Relaxed point defects in PtSnSe (Pca21)

Each is one defect in a periodic cell, named by the atoms that it adds and removes. Nearby atoms may have rearranged, and its site needn't be the most stable one. Unless it was free, the lattice is the bulk crystal's, which may come from another functional.

One Pt vacancy (Pt15Se16Sn16, charge +2), relaxed in r2SCAN+rVV10:
47
Lattice="-6.2932 -6.309 6.2695 6.2932 -6.309 6.2695 -6.2932 6.309 6.2695" pbc="T T T"
Pt 0.026 -1.591 3.162
Pt -3.123 1.65 3.168
Sn -2.374 -0.798 3.917
Se 0.779 -2.47 5.437
Se -2.363 -3.947 5.485
Se -2.404 2.36 5.476
Pt -3.159 -1.644 6.266
Pt -6.299 1.626 6.322
Sn -3.878 -5.433 7.009
Sn -0.707 -0.92 6.971
Sn -3.867 0.779 6.98
Sn -7.008 5.499 7.046
Sn 2.733 -5.54 7.08
Se -3.898 -8.634 8.634
Se -0.769 -3.975 8.596
Se -3.921 -2.357 8.62
Se -7.126 2.436 8.648
Se 2.383 -8.654 8.652
Se -7.052 -3.914 8.651
Pt -3.1 -4.654 9.428
Pt 0.015 -1.653 9.406
Pt -6.312 -1.603 9.414
Pt -9.468 1.637 9.44
Pt -3.098 1.64 9.387
Pt 0.047 -7.902 9.493
Sn -5.488 0.81 9.82
Sn -2.361 -0.813 10.123
Sn -2.388 -7.067 10.195
Sn -5.5 -5.495 10.167
Sn 0.737 -5.44 10.165
Sn -8.72 -0.777 10.157
Se -2.391 -10.2 11.731
Se -5.537 -2.373 11.749
Se 0.743 -8.648 11.792
Se -2.395 -3.927 11.786
Se 0.747 -2.356 11.766
Pt -0.042 -10.978 12.547
Pt -3.201 -7.899 12.534
Pt -6.318 -4.728 12.539
Pt -9.519 -1.608 12.529
Pt -3.18 -1.623 12.515
Sn -0.805 -7.104 13.29
Sn -3.925 -5.493 13.324
Sn -7.157 -1.182 13.414
Se -3.928 -8.653 14.892
Se -7.059 -3.974 14.9
Sn -5.542 -5.536 16.46

One Pt vacancy (Pt15Se16Sn16, charge -2), relaxed in r2SCAN+rVV10:
47
Lattice="-6.2932 -6.309 6.2695 6.2932 -6.309 6.2695 -6.2932 6.309 6.2695" pbc="T T T"
Pt 0.014 -1.6 3.14
Sn -2.398 -0.797 3.878
Se 0.78 -2.412 5.45
Se 3.88 -3.968 5.495
Se -2.357 -3.945 5.475
Se -5.547 -2.363 5.54
Se -2.395 2.352 5.454
Se -5.513 3.955 5.503
Pt -3.17 -1.63 6.252
Pt -6.301 1.618 6.294
Sn 2.209 -5.576 6.922
Sn -3.876 -5.453 7.001
Sn -0.729 -0.877 6.979
Sn -3.901 0.787 7.025
Sn -0.665 -7.061 7.068
Sn -7.058 -0.796 7.054
Se -3.882 -8.659 8.614
Se 2.399 -8.668 8.624
Se -7.077 -3.951 8.622
Se -0.79 -3.939 8.62
Se -3.911 -2.351 8.628
Se -7.015 2.328 8.689
Pt 3.095 -4.716 9.335
Pt 0.016 -7.934 9.43
Pt -3.123 -4.694 9.419
Pt -6.265 -1.577 9.429
Pt 0.016 -1.618 9.409
Pt -9.437 1.619 9.42
Pt -3.088 1.616 9.369
Sn -5.529 -5.505 10.148
Sn -2.368 -0.809 10.139
Sn -2.377 -7.116 10.165
Sn 0.706 -5.48 10.15
Sn -8.658 -0.782 10.168
Sn -5.426 0.839 10.318
Se -2.381 -3.972 11.785
Se -5.534 -2.393 11.771
Pt -0.031 -11.011 12.548
Pt -3.165 -7.912 12.538
Pt -6.312 -4.73 12.528
Pt -3.157 -1.638 12.517
Pt -9.411 -1.58 12.55
Sn -3.912 -5.507 13.306
Sn -0.765 -0.808 13.296
Se -3.911 -8.66 14.893
Se -7.023 -3.94 14.882
Sn -5.54 -5.505 16.433

One Sn vacancy (Pt16Se16Sn15, charge +2), loosely relaxed in r2SCAN+rVV10:
47
Lattice="-6.2932 -6.309 6.2695 6.2932 -6.309 6.2695 -6.2932 6.309 6.2695" pbc="T T T"
Pt 0.039 -1.626 3.109
Pt -3.123 1.621 3.143
Sn -2.34 -0.781 3.936
Se 3.862 -4.036 5.476
Se -2.405 -3.94 5.482
Se 0.74 -2.368 5.471
Se -2.39 2.353 5.476
Pt -0.036 -4.723 6.253
Pt -3.147 -1.602 6.316
Sn -3.936 -5.477 7.017
Sn -0.744 -0.812 7.05
Sn -3.938 0.812 6.997
Sn 2.357 -5.533 7.058
Se -7.058 -3.956 8.592
Se -0.74 -3.982 8.599
Se -7.067 2.345 8.604
Se 2.362 -8.637 8.662
Se -3.699 -2.119 8.796
Pt -3.153 1.716 9.348
Pt 0.015 -7.937 9.405
Pt -3.134 -4.646 9.394
Pt 0.096 -1.694 9.389
Pt -6.218 -1.613 9.385
Sn -5.529 -5.488 10.131
Sn -5.513 0.813 10.145
Sn -2.373 -7.111 10.165
Sn 0.762 -5.516 10.159
Sn -8.646 -0.785 10.16
Se -2.381 -3.931 11.724
Se 0.765 -8.699 11.766
Se -5.549 -2.376 11.774
Se 0.741 -2.389 11.753
Pt -0.047 -11.023 12.514
Pt -3.212 -7.944 12.538
Pt -6.329 -4.695 12.524
Pt -0.044 -4.71 12.528
Pt -9.48 -1.636 12.538
Pt -3.242 -1.702 12.648
Sn -0.781 -7.134 13.284
Sn -3.916 -5.477 13.261
Sn -7.086 -0.821 13.287
Sn -0.815 -0.835 13.267
Se -3.915 -8.654 14.902
Se -7.057 -3.949 14.883
Se -10.205 -2.354 14.867
Pt -3.139 -4.678 15.656
Sn -5.542 -5.554 16.407

One Sn vacancy (Pt16Se16Sn15, charge -4), loosely relaxed in r2SCAN+rVV10:
47
Lattice="-6.2932 -6.309 6.2695 6.2932 -6.309 6.2695 -6.2932 6.309 6.2695" pbc="T T T"
Pt -0.022 -1.582 3.082
Pt -3.119 1.569 3.107
Sn -2.413 -0.847 3.909
Se -2.401 -3.955 5.504
Se 3.895 -3.985 5.461
Se 0.73 -2.336 5.486
Se -2.408 2.34 5.478
Pt -0.011 -4.701 6.266
Pt -3.17 -1.609 6.315
Sn 2.395 -5.56 6.983
Sn -3.932 -5.482 7.041
Sn -7.038 -0.807 7.031
Sn -0.796 -0.792 7.134
Sn -3.901 0.805 7.099
Se -3.96 -8.6 8.559
Se -7.042 -3.959 8.623
Se -0.749 -3.933 8.644
Se -7.053 2.346 8.643
Se 2.331 -8.72 8.687
Se -3.76 -2.231 8.768
Pt -0.005 -7.924 9.419
Pt -3.152 -4.673 9.401
Pt 0.089 -1.654 9.395
Pt -6.24 -1.609 9.391
Pt -3.105 1.666 9.414
Sn -2.42 -7.098 10.127
Sn -5.538 -5.502 10.148
Sn -8.659 -0.814 10.121
Sn 0.768 -5.51 10.15
Sn -5.421 0.777 10.169
Se -2.403 -3.901 11.742
Se 0.747 -2.35 11.728
Se -5.529 -2.349 11.738
Se 0.756 -8.663 11.778
Pt -0.024 -11.006 12.529
Pt -3.133 -7.927 12.52
Pt -6.32 -4.706 12.53
Pt -0.006 -4.7 12.538
Pt -9.463 -1.567 12.51
Pt -3.204 -1.634 12.511
Sn -0.85 -0.811 13.203
Sn -3.901 -5.503 13.283
Sn -7.051 -0.809 13.282
Se -3.832 -8.723 14.843
Se -7.077 -3.96 14.895
Pt -3.181 -4.719 15.695
Sn -5.613 -5.572 16.419

One Sn vacancy (Pt16Se16Sn15, charge +1, atomic moments summing to 0.7 μB), relaxed in r2SCAN+rVV10:
47
Lattice="-6.2932 -6.309 6.2695 6.2932 -6.309 6.2695 -6.2932 6.309 6.2695" pbc="T T T"
Pt 0.026 -1.625 3.121
Pt -3.113 1.612 3.136
Sn -2.346 -0.783 3.946
Se 3.872 -4.039 5.471
Se -2.4 -3.943 5.483
Se 0.737 -2.365 5.49
Se -2.394 2.358 5.477
Pt -0.024 -4.719 6.259
Pt -3.155 -1.605 6.321
Sn -3.931 -5.482 7.012
Sn -3.935 0.811 7.003
Sn 2.368 -5.532 7.052
Sn -0.762 -0.803 7.078
Se -0.743 -3.965 8.606
Se -7.05 -3.947 8.598
Se -7.059 2.343 8.613
Se 2.363 -8.637 8.657
Se -3.739 -2.141 8.796
Pt -3.136 1.697 9.349
Pt 0.013 -7.928 9.401
Pt -3.138 -4.653 9.385
Pt 0.09 -1.675 9.387
Pt -6.238 -1.605 9.387
Sn -5.53 -5.491 10.126
Sn -8.663 -0.794 10.15
Sn -5.499 0.806 10.148
Sn -2.386 -7.106 10.158
Sn 0.764 -5.507 10.153
Se -2.388 -3.933 11.726
Se 0.767 -8.693 11.761
Se -5.548 -2.381 11.769
Se 0.732 -2.377 11.753
Pt -0.04 -11.022 12.519
Pt -3.187 -7.949 12.533
Pt -6.328 -4.701 12.517
Pt -0.041 -4.705 12.527
Pt -9.481 -1.632 12.534
Pt -3.234 -1.692 12.637
Sn -0.774 -7.128 13.281
Sn -3.917 -5.493 13.262
Sn -7.083 -0.816 13.278
Sn -0.809 -0.829 13.278
Se -3.893 -8.677 14.888
Se -7.048 -3.944 14.877
Se -10.202 -2.358 14.867
Pt -3.148 -4.679 15.658
Sn -5.564 -5.557 16.409

One Sn vacancy (Pt16Se16Sn15, charge -1, atomic moments summing to 0.8 μB), relaxed in r2SCAN+rVV10:
47
Lattice="-6.2932 -6.309 6.2695 6.2932 -6.309 6.2695 -6.2932 6.309 6.2695" pbc="T T T"
Pt 0.008 -1.601 3.106
Pt -3.123 1.6 3.119
Sn -2.38 -0.811 3.925
Se -2.4 -3.952 5.49
Se 3.888 -4.014 5.464
Se 0.727 -2.346 5.49
Se -2.399 2.345 5.479
Pt -0.01 -4.706 6.262
Pt -3.169 -1.614 6.31
Sn -3.925 -5.486 7.023
Sn 2.384 -5.545 7.015
Sn -3.922 0.799 7.033
Sn -0.79 -0.786 7.095
Se -0.746 -3.957 8.619
Se -7.058 -3.946 8.605
Se -7.048 2.343 8.632
Se 2.362 -8.681 8.666
Se -3.758 -2.183 8.781
Pt 0.009 -7.919 9.403
Pt -3.154 -4.666 9.394
Pt 0.074 -1.652 9.388
Pt -6.24 -1.605 9.386
Pt -3.096 1.656 9.365
Sn -2.394 -7.106 10.149
Sn -5.546 -5.488 10.138
Sn -8.659 -0.803 10.145
Sn 0.761 -5.505 10.155
Sn -5.461 0.794 10.156
Se -2.399 -3.93 11.746
Se 0.736 -2.364 11.745
Se 0.757 -8.67 11.763
Se -5.545 -2.364 11.751
Pt -0.029 -11.009 12.522
Pt -3.179 -7.937 12.534
Pt -6.32 -4.693 12.522
Pt -0.026 -4.7 12.537
Pt -9.471 -1.621 12.528
Pt -3.218 -1.662 12.582
Sn -0.827 -0.81 13.249
Sn -0.766 -7.123 13.289
Sn -3.913 -5.498 13.28
Sn -7.062 -0.811 13.28
Se -3.89 -8.69 14.876
Se -7.037 -3.945 14.882
Se -10.206 -2.362 14.866
Pt -3.156 -4.705 15.677
Sn -5.578 -5.555 16.419

One Sn vacancy (Pt16Se16Sn15, charge -3, atomic moments summing to 0.8 μB), loosely relaxed in r2SCAN+rVV10:
47
Lattice="-6.2932 -6.309 6.2695 6.2932 -6.309 6.2695 -6.2932 6.309 6.2695" pbc="T T T"
Pt -0.011 -1.585 3.092
Pt -3.132 1.587 3.122
Sn -2.393 -0.821 3.917
Se -2.402 -3.951 5.494
Se 3.887 -4 5.462
Se 0.727 -2.343 5.487
Se -2.41 2.349 5.488
Pt -0.011 -4.705 6.259
Pt -3.175 -1.606 6.306
Sn -3.932 -5.475 7.035
Sn 2.389 -5.546 7.007
Sn -7.048 -0.816 7.021
Sn -0.796 -0.796 7.129
Sn -3.901 0.806 7.097
Se -3.951 -8.607 8.564
Se -7.056 -3.959 8.616
Se -0.745 -3.942 8.633
Se -7.041 2.344 8.644
Se 2.345 -8.696 8.67
Se -3.767 -2.233 8.758
Pt -0.003 -7.924 9.4
Pt -3.15 -4.668 9.399
Pt 0.075 -1.662 9.407
Pt -6.239 -1.616 9.385
Pt -3.102 1.666 9.41
Sn -2.422 -7.1 10.126
Sn -5.54 -5.495 10.139
Sn -8.65 -0.807 10.132
Sn 0.76 -5.512 10.158
Sn -5.42 0.776 10.162
Se -2.392 -3.914 11.747
Se -5.534 -2.36 11.745
Se 0.749 -2.361 11.744
Se 0.753 -8.674 11.761
Pt -0.029 -11.01 12.523
Pt -3.151 -7.932 12.519
Pt -6.325 -4.707 12.526
Pt -0.008 -4.706 12.545
Pt -9.471 -1.565 12.512
Pt -3.202 -1.65 12.553
Sn -0.825 -0.811 13.225
Sn -3.908 -5.506 13.273
Sn -7.064 -0.806 13.274
Se -3.846 -8.701 14.856
Se -7.067 -3.963 14.892
Pt -3.162 -4.71 15.674
Sn -5.595 -5.57 16.415

One Se vacancy (Pt16Se15Sn16, charge +2), loosely relaxed in r2SCAN+rVV10:
47
Lattice="-6.2932 -6.309 6.2695 6.2932 -6.309 6.2695 -6.2932 6.309 6.2695" pbc="T T T"
Pt 0.04 -1.633 3.136
Pt -3.129 1.624 3.135
Sn -2.337 -0.777 3.805
Se 3.906 -3.98 5.487
Se -2.384 -3.941 5.464
Se -5.523 -2.364 5.541
Se 0.765 -2.375 5.485
Se -2.392 2.346 5.496
Pt -3.145 -1.629 6.177
Pt -0.02 -4.69 6.265
Sn -3.89 -5.476 7.049
Sn 2.372 -5.503 7.029
Sn -0.773 -0.809 6.992
Sn -3.918 0.751 7
Sn -7.024 5.492 7.023
Sn -7.079 -0.8 7.051
Se 2.376 -8.666 8.616
Se -6.964 -3.947 8.635
Se -0.796 -3.935 8.603
Se -7.056 2.356 8.611
Pt 0.034 -7.923 9.399
Pt -3.057 -4.765 9.447
Pt -6.372 -1.614 9.448
Pt -0.004 -1.618 9.39
Pt -3.157 1.592 9.382
Sn -2.365 -7.221 10.186
Sn -5.479 -5.53 10.177
Sn 0.739 -5.492 10.16
Sn -8.752 -0.76 10.172
Sn -2.292 -0.71 10.246
Sn -5.568 0.79 10.158
Se -5.522 -2.384 11.715
Se 0.757 -2.369 11.745
Se -2.373 -3.984 11.756
Pt -0.008 -11.014 12.536
Pt -6.305 -4.702 12.531
Pt -0.019 -4.7 12.545
Pt -9.448 -1.616 12.544
Pt -3.169 -1.624 12.519
Pt -3.184 -7.935 12.555
Sn -3.915 -5.505 13.281
Sn -7.042 -0.81 13.278
Se -3.909 -8.663 14.896
Se -7.063 -3.943 14.88
Se -10.207 -2.368 14.876
Pt -3.127 -4.679 15.652
Sn -5.533 -5.48 16.41

One interstitial Pt atom (Pt17Se16Sn16, charge +2), loosely relaxed in r2SCAN+rVV10:
49
Lattice="-6.2932 -6.309 6.2695 6.2932 -6.309 6.2695 -6.2932 6.309 6.2695" pbc="T T T"
Pt 0.03 -1.639 3.116
Pt -3.057 1.606 3.136
Sn -2.338 -0.847 3.877
Se -2.417 -3.961 5.457
Se 3.898 -3.949 5.51
Se 0.727 -2.372 5.495
Se -2.368 2.363 5.497
Pt -0.021 -4.701 6.233
Pt -3.187 -1.589 6.253
Pt -6.28 1.6 6.33
Sn -3.933 -5.51 6.99
Sn 2.374 -5.501 7.041
Sn -0.771 -0.77 7.012
Sn -3.859 0.834 7.098
Se -1.018 -3.592 8.369
Se -7.054 -3.943 8.593
Se 2.353 -2.396 8.648
Se -3.949 -2.259 8.614
Se -7.049 2.333 8.637
Pt -0.939 -5.818 9.044
Pt 0.188 -8.103 9.274
Pt -3.264 -4.569 9.37
Pt -6.283 -1.622 9.386
Pt 0.017 -1.588 9.418
Pt -9.392 1.577 9.398
Pt -3.104 1.644 9.453
Sn -5.607 -5.503 10.144
Sn -8.686 -0.837 10.14
Sn -2.367 -0.769 10.192
Sn -5.516 0.787 10.152
Sn -2.704 -7.114 10.28
Sn 1.121 -5.687 10.482
Se 0.738 -8.674 11.748
Se -5.472 -2.419 11.684
Se -2.386 -3.949 11.762
Se 0.749 -2.378 11.757
Pt -0.026 -11.006 12.527
Pt -6.311 -4.693 12.529
Pt -9.474 -1.633 12.52
Pt -3.223 -7.957 12.616
Pt -3.168 -1.623 12.551
Sn -7.028 -0.925 13.121
Sn -0.795 -7.125 13.302
Sn -3.915 -5.503 13.298
Sn -0.756 -0.813 13.284
Se -6.982 -4.016 14.882
Se -3.821 -2.451 14.872
Se -10.209 -2.372 14.872
Sn -5.48 -5.524 16.456

One interstitial Pt atom (Pt17Se16Sn16, charge +4), loosely relaxed in r2SCAN+rVV10:
49
Lattice="-6.2932 -6.309 6.2695 6.2932 -6.309 6.2695 -6.2932 6.309 6.2695" pbc="T T T"
Pt 0.042 -1.657 3.119
Pt -3.056 1.622 3.154
Sn -2.32 -0.828 3.891
Se -2.418 -3.962 5.466
Se 3.902 -3.949 5.514
Se -5.512 -2.418 5.509
Se 0.751 -2.388 5.493
Se -2.385 2.349 5.502
Pt -0.027 -4.672 6.297
Pt -3.17 -1.601 6.265
Pt -6.296 1.602 6.327
Sn -3.945 -5.527 6.985
Sn -0.764 -0.757 7.008
Sn 2.389 -5.488 7.065
Sn -3.879 0.822 7.101
Se -1.058 -3.528 8.376
Se -7.057 -3.942 8.608
Se 2.349 -2.395 8.636
Se -3.954 -2.292 8.622
Se -7.056 2.344 8.638
Pt -0.851 -5.801 8.787
Pt 0.193 -8.063 9.438
Pt -3.233 -4.603 9.383
Pt -6.287 -1.619 9.391
Pt 0.032 -1.6 9.427
Pt -9.401 1.599 9.398
Pt -3.115 1.643 9.46
Sn -8.703 -0.827 10.109
Sn -2.6 -7.106 10.235
Sn -5.602 -5.517 10.152
Sn -2.364 -0.764 10.196
Sn -5.526 0.799 10.163
Sn 1.09 -5.652 10.457
Se -5.444 -2.448 11.673
Se -2.377 -3.95 11.76
Se 0.727 -2.375 11.763
Pt -0.032 -11.002 12.536
Pt -6.314 -4.686 12.543
Pt -9.51 -1.654 12.496
Pt -3.209 -7.958 12.582
Pt -3.194 -1.627 12.57
Sn -7.068 -1.014 13.014
Sn -0.804 -7.121 13.304
Sn -3.919 -5.509 13.294
Sn -0.778 -0.806 13.286
Se -7.016 -3.993 14.908
Se -10.199 -2.372 14.875
Se -3.854 -2.438 14.923
Sn -5.487 -5.52 16.452

One interstitial Pt atom (Pt17Se16Sn16, charge +3, atomic moments summing to 0.8 μB), loosely relaxed in r2SCAN+rVV10:
49
Lattice="-6.2932 -6.309 6.2695 6.2932 -6.309 6.2695 -6.2932 6.309 6.2695" pbc="T T T"
Pt 0.042 -1.662 3.118
Pt -3.063 1.613 3.151
Sn -2.331 -0.844 3.88
Se -2.422 -3.966 5.467
Se 3.896 -3.954 5.512
Se -5.525 -2.424 5.535
Se 0.76 -2.374 5.481
Se -2.385 2.348 5.501
Pt -0.009 -4.662 6.281
Pt -3.167 -1.605 6.266
Pt -6.289 1.593 6.326
Sn -3.948 -5.533 7.006
Sn -0.761 -0.746 7.005
Sn 2.389 -5.502 7.058
Sn -3.879 0.812 7.095
Se -1.067 -3.466 8.308
Se -7.06 -3.957 8.615
Se 2.355 -2.391 8.633
Se -3.96 -2.311 8.634
Se -7.056 2.344 8.639
Pt -0.821 -5.718 8.746
Pt -3.257 -4.642 9.413
Pt -6.294 -1.628 9.407
Pt 0.041 -1.577 9.42
Pt -9.411 1.615 9.396
Pt -3.121 1.633 9.45
Pt 0.105 -8.056 9.491
Sn -8.705 -0.813 10.114
Sn -2.494 -7.139 10.219
Sn -5.603 -5.535 10.16
Sn -2.37 -0.773 10.191
Sn -5.524 0.789 10.165
Sn 1.077 -5.674 10.446
Se -2.372 -3.952 11.746
Se -5.445 -2.444 11.694
Se 0.734 -2.381 11.75
Pt -0.035 -11.012 12.544
Pt -6.315 -4.683 12.542
Pt -9.504 -1.654 12.497
Pt -3.196 -7.949 12.575
Pt -3.172 -1.629 12.561
Sn -7.067 -1.026 13.056
Sn -0.793 -7.128 13.317
Sn -3.911 -5.5 13.288
Sn -0.768 -0.819 13.281
Se -7.041 -3.982 14.921
Se -10.19 -2.373 14.881
Se -3.883 -2.406 14.916
Sn -5.492 -5.501 16.453

One interstitial Pt atom (Pt17Se16Sn16, charge +1, atomic moments summing to 0.8 μB), relaxed in r2SCAN+rVV10:
49
Lattice="-6.2932 -6.309 6.2695 6.2932 -6.309 6.2695 -6.2932 6.309 6.2695" pbc="T T T"
Pt 0.031 -1.659 3.12
Pt -3.074 1.6 3.145
Sn -2.346 -0.857 3.872
Se -2.416 -3.979 5.459
Se 3.892 -3.959 5.507
Se -5.534 -2.415 5.54
Se 0.754 -2.358 5.488
Se -2.382 2.348 5.502
Pt 0.006 -4.689 6.233
Pt -3.17 -1.606 6.26
Pt -6.274 1.577 6.326
Sn -3.939 -5.532 7.034
Sn 2.378 -5.515 7.046
Sn -7.076 -0.829 7.049
Sn -0.762 -0.745 7.004
Sn -3.871 0.8 7.09
Se -1.085 -3.407 8.26
Se -7.06 -3.967 8.625
Se 2.363 -2.389 8.63
Se -3.959 -2.321 8.639
Se -7.053 2.338 8.629
Pt -0.823 -5.627 8.757
Pt -6.291 -1.628 9.406
Pt 0.05 -1.554 9.42
Pt -9.417 1.607 9.399
Pt -3.119 1.621 9.439
Pt 0.061 -8.054 9.483
Pt -3.29 -4.674 9.454
Sn -8.702 -0.819 10.13
Sn -2.442 -7.146 10.206
Sn -5.611 -5.549 10.173
Sn -2.378 -0.787 10.187
Sn -5.521 0.78 10.153
Sn 1.056 -5.691 10.426
Se -5.462 -2.435 11.705
Se 0.743 -2.389 11.746
Se -2.379 -3.96 11.752
Pt -6.314 -4.685 12.545
Pt -9.489 -1.648 12.511
Pt -0.03 -11.019 12.553
Pt -3.188 -7.941 12.567
Pt -3.157 -1.629 12.553
Sn -7.047 -0.986 13.106
Sn -3.907 -5.5 13.294
Sn -0.756 -0.827 13.282
Se -7.045 -3.978 14.927
Se -10.19 -2.372 14.89
Se -3.882 -2.394 14.897
Sn -5.495 -5.488 16.459

One interstitial Sn atom (Pt16Se16Sn17, charge +2), loosely relaxed in r2SCAN+rVV10:
49
Lattice="-6.2932 -6.309 6.2695 6.2932 -6.309 6.2695 -6.2932 6.309 6.2695" pbc="T T T"
Pt -0.014 -1.541 3.108
Sn -2.401 -0.726 3.815
Se -1.941 -3.567 5.026
Se 3.906 -3.968 5.501
Se 0.84 -2.287 5.495
Se -2.374 2.349 5.466
Pt -3.131 -1.443 6.234
Pt 0.021 -4.642 6.253
Sn -3.769 -4.034 6.654
Sn 2.362 -5.505 7.029
Sn -0.717 -0.755 7.047
Sn -3.923 0.898 7.044
Sn -7.071 -0.753 7.068
Sn -4.478 -6.372 7.702
Se -7.022 2.381 8.535
Se 2.36 -8.641 8.6
Se -7.084 -3.912 8.641
Se -0.784 -3.915 8.577
Se -3.961 -2.283 8.691
Se -3.837 3.79 8.693
Pt 0.012 -7.88 9.347
Pt 3.141 -4.647 9.377
Pt -6.303 -1.575 9.426
Pt 0.05 -1.612 9.4
Pt -3.071 1.558 9.441
Pt -3.193 -4.737 9.46
Sn 0.741 -5.457 10.117
Sn -5.505 0.83 10.149
Sn -2.344 -7.137 10.211
Sn -2.316 -0.817 10.184
Sn -8.692 -0.747 10.193
Sn -5.634 -5.422 10.269
Se 0.718 -8.544 11.69
Se -2.398 -3.962 11.734
Se 0.744 -2.384 11.731
Se -5.567 -2.304 11.77
Pt -0.022 -4.685 12.504
Pt -9.441 -1.719 12.512
Pt -3.227 -1.629 12.505
Pt -0.087 -11.023 12.56
Pt -3.146 -7.91 12.568
Pt -6.321 -4.634 12.602
Sn -0.885 -0.866 13.24
Sn -3.92 -5.495 13.289
Sn -7.111 -0.731 13.263
Se -3.891 -8.629 14.907
Se -7.022 -3.931 14.922
Pt -3.128 -4.662 15.63
Sn -5.512 -5.499 16.436

One interstitial Sn atom (Pt16Se16Sn17, charge +4), relaxed in r2SCAN+rVV10:
49
Lattice="-6.2932 -6.309 6.2695 6.2932 -6.309 6.2695 -6.2932 6.309 6.2695" pbc="T T T"
Pt 0.113 -1.557 3.056
Sn -2.348 -0.755 3.792
Se -2.088 -3.749 5.175
Se -2.361 2.361 5.446
Se 3.909 -3.982 5.513
Se 0.792 -2.288 5.455
Pt -3.128 -1.435 6.206
Pt 0 -4.664 6.258
Sn -3.889 -3.951 6.841
Sn 2.348 -5.512 7.037
Sn -0.724 -0.75 7.032
Sn -3.921 0.913 7.032
Sn -7.103 -0.732 7.084
Sn -4.472 -6.422 7.712
Se -7.087 -3.909 8.628
Se -0.771 -3.922 8.589
Se -7.007 2.388 8.57
Se -3.974 -2.166 8.7
Se -3.801 3.799 8.714
Pt 0.03 -7.885 9.347
Pt -3.159 -4.691 9.387
Pt 3.157 -4.663 9.376
Pt -6.317 -1.579 9.429
Pt 0.046 -1.612 9.384
Pt -3.083 1.563 9.448
Sn 0.763 -5.465 10.133
Sn -2.306 -7.111 10.217
Sn -8.71 -0.776 10.168
Sn -2.283 -0.785 10.215
Sn -5.51 0.817 10.165
Sn -5.601 -5.373 10.265
Se 0.684 -8.52 11.699
Se -2.405 -3.968 11.711
Se 0.749 -2.396 11.704
Se -5.56 -2.303 11.77
Pt -0.047 -10.967 12.539
Pt -3.164 -7.914 12.541
Pt -0.031 -4.671 12.512
Pt -9.458 -1.742 12.498
Pt -3.231 -1.633 12.513
Pt -6.318 -4.634 12.6
Sn -0.876 -0.863 13.188
Sn -3.919 -5.499 13.282
Sn -7.11 -0.762 13.265
Se -3.909 -8.65 14.873
Se -7.03 -3.933 14.908
Se -3.911 -2.352 14.868
Pt -3.122 -4.673 15.622
Sn -5.502 -5.492 16.418

One interstitial Sn atom (Pt16Se16Sn17, charge +3, atomic moments summing to 0.8 μB), loosely relaxed in r2SCAN+rVV10:
49
Lattice="-6.2932 -6.309 6.2695 6.2932 -6.309 6.2695 -6.2932 6.309 6.2695" pbc="T T T"
Pt 0.048 -1.549 3.083
Sn -2.371 -0.747 3.804
Se -2.053 -3.699 5.138
Se 3.907 -3.979 5.509
Se 0.809 -2.294 5.47
Se -2.366 2.348 5.452
Pt -3.133 -1.438 6.217
Pt 0.012 -4.653 6.254
Sn -3.86 -3.973 6.806
Sn 2.353 -5.512 7.035
Sn -0.722 -0.754 7.035
Sn -3.92 0.908 7.037
Sn -7.09 -0.74 7.075
Sn -4.478 -6.419 7.7
Se 2.372 -8.654 8.599
Se -7.083 -3.908 8.634
Se -0.772 -3.912 8.584
Se -7.017 2.39 8.561
Se -3.967 -2.202 8.712
Se -3.817 3.787 8.701
Pt 0.023 -7.883 9.344
Pt -3.165 -4.706 9.411
Pt 3.152 -4.659 9.376
Pt -6.311 -1.574 9.429
Pt 0.054 -1.607 9.388
Pt -3.07 1.561 9.445
Sn 0.754 -5.46 10.126
Sn -2.324 -7.126 10.206
Sn -8.703 -0.763 10.176
Sn -2.285 -0.794 10.208
Sn -5.505 0.827 10.157
Sn -5.609 -5.398 10.259
Se 0.697 -8.525 11.693
Se -2.402 -3.966 11.718
Se 0.748 -2.387 11.713
Se -5.561 -2.306 11.769
Pt -0.064 -10.981 12.542
Pt -3.156 -7.913 12.548
Pt -0.028 -4.673 12.51
Pt -9.444 -1.735 12.498
Pt -3.228 -1.633 12.509
Pt -6.32 -4.637 12.594
Sn -0.882 -0.857 13.214
Sn -3.92 -5.498 13.282
Sn -7.108 -0.747 13.259
Se -3.898 -8.642 14.882
Se -7.024 -3.933 14.909
Pt -3.123 -4.669 15.622
Sn -5.503 -5.491 16.424

One interstitial Se atom (Pt16Se17Sn16, charge +2), loosely relaxed in r2SCAN+rVV10:
49
Lattice="-6.2932 -6.309 6.2695 6.2932 -6.309 6.2695 -6.2932 6.309 6.2695" pbc="T T T"
Se -0.628 -0.213 1.362
Pt -3.108 1.653 3.153
Pt 0.14 -1.484 3.304
Sn -2.367 -0.757 3.941
Se -4.931 3.543 5.183
Se -2.343 -3.886 5.504
Se -5.519 -2.302 5.52
Se 0.793 -2.297 5.552
Pt 0.027 -4.616 6.305
Pt -3.162 -1.582 6.295
Pt -6.288 1.607 6.313
Pt -6.177 -4.548 6.362
Sn -3.809 -5.457 7.047
Sn 2.435 -5.511 7.027
Sn -0.721 -7.011 7.108
Sn -7.061 -0.784 7.083
Sn -0.78 -0.767 7.072
Sn -3.872 0.831 7.063
Se 2.425 -8.612 8.635
Se -3.928 -2.352 8.614
Se -7.045 2.491 8.641
Se -3.856 -8.609 8.673
Se -0.729 -3.908 8.663
Se -7.028 -3.801 8.73
Pt 0.056 -7.916 9.442
Pt -3.08 -4.666 9.411
Pt -3.129 1.713 9.422
Pt -0.017 -1.555 9.485
Pt -6.272 -1.522 9.457
Pt -9.398 1.678 9.455
Sn -2.553 -0.713 10.078
Sn -2.335 -7.092 10.201
Sn 0.8 -5.519 10.161
Sn -8.658 -0.734 10.208
Sn -5.543 0.914 10.184
Sn -5.456 -5.36 10.277
Se -2.358 -10.214 11.791
Se -2.505 -4.067 11.752
Se -8.59 -3.931 11.819
Se -5.68 -2.319 11.79
Sn -0.865 -1.93 12.154
Pt -3.387 -1.671 12.427
Pt -3.146 -7.892 12.568
Pt -6.297 -4.662 12.642
Pt -9.379 -1.557 12.619
Sn -3.945 -5.544 13.434
Se -3.887 -8.613 14.879
Se -7.017 -3.91 14.97
Sn -5.5 -5.445 16.509
